Relaxed point defects in Ag2CuAsO4 (P1)

Each is one defect in a periodic cell, named by the atoms that it adds and removes. Nearby atoms may have rearranged, and its site needn't be the most stable one. Unless it was free, the lattice is the bulk crystal's, which may come from another functional.

One interstitial As atom (Ag16As9Cu8O32, charge +2, atomic moments summing to 0.9 μB), loosely relaxed in r2SCAN:
65
Lattice="-0.7887 -10.0851 0.082 5.8938 0.6728 -8.5889 4.4969 4.4225 8.504" pbc="T T T"
As 5.026 -6.871 -6.481
As 5.296 -1.882 -6.508
O 4.444 -3.283 -6.068
O 4.365 -8.342 -5.896
O 5.677 -5.924 -5.22
O 5.811 -1.077 -5.095
Cu 4.41 -4.265 -4.439
Cu 4.694 0.761 -4.409
Ag 2.844 -2.158 -4.316
O 6.708 1.298 -3.382
O 6.258 -3.655 -3.307
O 3.398 -5.278 -3.19
O 3.804 -0.287 -3.083
Ag 4.462 -7.199 -2.281
As 7.244 -4.56 -2.258
As 7.706 0.438 -2.291
As 2.187 -4.489 -2.245
Ag 4.734 -2.303 -2.102
As 2.696 0.616 -2.117
O 6.315 -5.833 -1.62
O 1.247 -5.713 -1.558
O 6.784 -0.84 -1.635
O 2.777 -8.283 -1.163
O 2.953 -3.499 -1.076
O 8.344 1.457 -1.088
O 7.941 -3.603 -1.031
O 2.095 -0.416 -0.862
Ag 5.239 0.261 -0.312
Cu 7.098 3.087 -0.225
Cu 1.321 -6.912 -0.106
Ag 4.536 -4.966 -0.081
Cu 1.644 -2.123 -0.078
Cu 6.718 -2.041 -0.148
Ag 9.853 0.022 0.037
Ag 9.466 -5.03 0.057
O 3.597 -1.559 1.043
O 8.843 3.559 1.016
O 0.407 -8.092 1.065
O 3.118 -6.446 1.148
O 5.806 -3.174 1.109
O 8.411 -1.558 1.101
O 6.236 1.987 1.059
O 0.74 -3.194 1.191
As 3.03 0.278 1.198
As 5.007 2.741 1.987
As 4.608 -2.466 2.11
Ag 6.886 -0.075 2.16
Ag 6.564 -5.091 2.259
Ag 1.483 -5.193 2.358
O 4.169 1.336 2.632
O 3.666 -3.714 2.745
Ag 1.523 -0.18 3.029
O 5.279 -1.414 3.266
O 5.669 3.625 3.272
Cu 3.565 -4.937 4.208
Ag 1.878 -2.882 4.224
Cu 4.021 0.176 4.179
Ag 1.538 -7.779 4.332
Ag 6.79 -2.843 4.329
O 5.672 0.909 5.277
O 3.076 -0.979 5.39
O 2.629 -6.028 5.466
O 5.204 -4.344 5.503
Ag 3.739 -2.891 6.639
Ag 4.181 2.169 6.618
